Relaxed surfaces of Ag2BiTe2Zn2AlO12 (I41/acd)

Miller indices refer to the conventional cell with roughly a = 12.5 Å, c = 12.8 Å. A slab's termination, or an adsorbate's site, needn't be the most stable one. Unless it was free, the lattice is the bulk crystal's, which may come from another functional.

A (211) slab (16 Ag, 8 Al, 8 Bi, 96 O, 16 Te and 16 Zn atoms), relaxed in r2SCAN with the first 65 atoms held:
160
Lattice="10.9643 0 0 0.2189 17.948 0 0 0 25.1635" pbc="T T F"
O 1.168 5.005 10.527
O 2.296 10.415 10.623
O 4.728 12.398 10.603
O 6.544 3.775 10.718
O 8.018 16.204 10.808
O 3.375 8.009 11.045
O 8.885 0.683 11.056
Ag 2.728 3.264 11.093
Bi 8.223 5.526 11.104
O 8.945 7.874 11.148
Zn 2.813 12.269 11.111
Al 8.333 14.5 11.104
O 3.403 0.899 11.435
O 2.847 16.213 11.486
O 8.209 10.626 11.616
Zn 4.568 6.642 11.734
Te 1.864 8.886 11.748
Te 7.346 8.886 11.748
Zn 4.677 15.616 11.734
Te 1.973 17.86 11.748
Te 7.455 17.86 11.748
Zn 10.015 2.155 11.762
Zn 10.125 11.129 11.762
O 6.483 7.146 11.88
O 0.881 1.559 12.011
O 0.325 16.872 12.062
O 5.747 9.898 12.348
Al 6.359 3.271 12.393
Zn 0.915 5.503 12.385
Bi 6.469 12.245 12.393
Ag 0.999 14.507 12.403
O 5.807 17.089 12.44
O 0.353 9.762 12.451
O 6.674 1.567 12.688
O 8.148 13.996 12.778
O 9.964 5.374 12.894
O 1.432 7.357 12.873
O 4.718 3.371 13.015
O 2.56 12.766 12.97
O 4.945 14.127 13.02
O 7.502 4.373 13.149
O 10.378 12.479 13.134
O 2.107 4.216 13.214
O 2.964 9.505 13.28
O 8.329 17.25 13.301
O 7.877 8.7 13.545
O 9.631 2.734 13.574
O 4.05 6.122 13.579
Bi 4.496 1.017 13.681
Ag 10.074 7.729 13.671
Al 4.605 9.991 13.681
Zn 10.159 16.734 13.689
O 2.536 17.83 13.652
O 4.79 11.689 14.097
Ag 0.864 2.133 14.347
Te 3.618 4.377 14.326
Te 9.1 4.377 14.326
Ag 6.372 6.62 14.305
Ag 0.974 11.107 14.347
O 7.993 11.831 14.332
Te 3.728 13.351 14.326
Te 9.21 13.351 14.326
O 10.427 14.87 14.32
Ag 6.482 15.594 14.305
O 2.666 15.012 14.555
O 9.857 4.019 7.719
O 1.042 12.418 7.656
Zn 8.388 14.572 7.745
O 6.509 14.46 7.847
O 6.49 3.289 7.905
O 1.057 5.663 8
O 9.423 13.075 8.032
O 3.231 10.92 8.12
O 4.047 13.649 8.063
O 8.432 16.432 8.063
Ag 8.48 2.463 8.24
Al 2.721 12.586 8.241
O 10.06 0.867 8.4
O 4.284 8.217 8.45
O 0.423 15.137 8.425
O 6.169 11.75 8.494
Ag 6.414 16.763 8.56
O 4.494 17.342 8.579
O 9.842 9.229 8.689
Bi 0.924 10.123 8.692
Ag 8.267 10.88 8.735
Ag 2.615 6.857 8.755
Ag 4.965 10.096 8.807
O 1.143 2.975 8.949
Ag 2.879 15.868 8.945
Al 0.602 1.393 8.991
Te 10.99 13.409 9.04
Te 10.976 4.567 9.111
O 6.795 5.754 9.055
Zn 5.789 7.352 9.147
Te 5.563 4.221 9.191
Te 5.589 13.463 9.187
O 4.268 2.865 9.446
Bi 9.983 16.905 9.479
O 9.826 6.152 9.55
Zn 4.433 0.916 9.717
O 1.377 0.068 9.805
Al 10.058 7.886 9.758
O 1.903 13.349 9.78
O 6.68 9.005 9.907
O 10.766 11.647 9.913
O 4.387 5.525 9.993
O 5.152 15.094 10.005
O 6.371 0.446 10.114
O 0.798 8.249 10.225
O 9.736 3.667 10.437
O 7.195 13.382 10.386
O 10.001 14.21 10.532
Zn 8.279 10.027 14.95
Bi 2.612 7.801 15.04
O 4.975 8.872 14.965
Al 2.758 16.695 15.004
O 3.224 2.691 15.111
O 8.448 6.011 15.06
Ag 8.066 0.727 15.245
O 10.375 17.81 15.293
O 5.191 4.547 15.473
O 7.989 14.241 15.472
O 4.285 17.402 15.543
O 10.644 4.41 15.562
O 2.612 5.382 15.626
O 2.504 12.506 15.616
O 4.854 13.911 15.696
O 5.876 1.366 15.813
Zn 6.385 3.173 15.844
O 8.261 3.406 15.806
O 10.246 12.745 15.813
O 9.65 8.825 15.85
O 1.588 9.525 16.056
Ag 6.374 12.417 16.244
Bi 0.661 14.44 16.202
O 1.564 16.65 16.248
O 6.785 16.8 16.318
Al 1.046 5.201 16.412
O 0.828 6.991 16.423
O 6.974 10.126 16.456
Zn 2.864 10.884 16.514
Zn 8.358 7.15 16.597
Zn 8.328 15.832 16.55
O 0.626 1.682 16.67
Te 5.46 9.066 16.798
Zn 2.431 2.525 17.046
Te 5.091 0.079 17.063
Te 10.975 17.728 17.099
Ag 4.784 5.908 17.169
O 6.554 7.56 17.158
O 3.94 7.985 17.184
O 10.086 15.779 17.153
Te 10.872 8.483 17.271
Bi 10.071 2.974 17.441
O 4.527 10.594 17.378
O 9.169 1.013 17.472
O 3.786 1.375 17.651
O 1.295 4.032 17.655
O 9.65 7.24 17.991
